Relaxed structures: Fm-3m Ag(100) on I4/mmm Rb2HgO2(001)

2 cells of Ag(100) on 1 of Rb2HgO2(001), with [010] along [010]; the film is strained by +0.1% and +0.1% in the plane and −0.2% along its normal. The learned potential PET-MAD placed the film on the substrate, for up to three pairs of terminations. DFT then relaxed up to 6 Å on each side of the interface, with the rest of the substrate held and the rest of the film rigid, and the same atoms of each slab alone.

The interface (Ag12Hg3O6Rb6), relaxed in r2SCAN+rVV10:
27
Lattice="4.0872 0 0 0 4.0872 0 0 0 46.08" pbc="T T F"
Rb 2.05 2.052 6.762
O 0.009 0.011 7.263
Hg 0.004 0.006 9.233
O 0 0 11.201
Rb 2.044 2.044 11.604
Rb 0 0 13.962
O 2.044 2.044 14.365
Hg 2.044 2.044 16.349
O 2.044 2.044 18.333
Rb 0 0 18.735
Rb 2.044 2.044 21.094
O 0.001 0.002 21.5
Hg 4.085 4.08 23.47
O 4.081 4.071 25.431
Rb 2.039 2.027 25.923
Ag 0.012 2.038 29.187
Ag 2.056 4.082 29.187
Ag 2.056 2.038 31.197
Ag 0.012 4.082 31.199
Ag 0.013 2.038 33.22
Ag 2.057 4.082 33.22
Ag 2.057 2.038 35.25
Ag 0.014 4.082 35.25
Ag 0.01 2.037 37.294
Ag 2.054 4.08 37.294
Ag 2.053 2.038 39.298
Ag 0.01 4.082 39.298

The strained slab of Fm-3m Ag(100) alone (Ag12), relaxed in r2SCAN+rVV10:
12
Lattice="4.0872 0 0 0 4.0872 0 0 0 24" pbc="T T F"
Ag 0.014 2.038 6.952
Ag 2.058 4.082 6.952
Ag 2.058 2.038 8.96
Ag 0.014 4.081 8.96
Ag 0.015 2.037 10.982
Ag 2.059 4.081 10.982
Ag 2.06 2.037 13.016
Ag 0.016 4.081 13.016
Ag 0.013 2.036 15.06
Ag 2.056 4.079 15.06
Ag 2.056 2.037 17.064
Ag 0.012 4.081 17.064
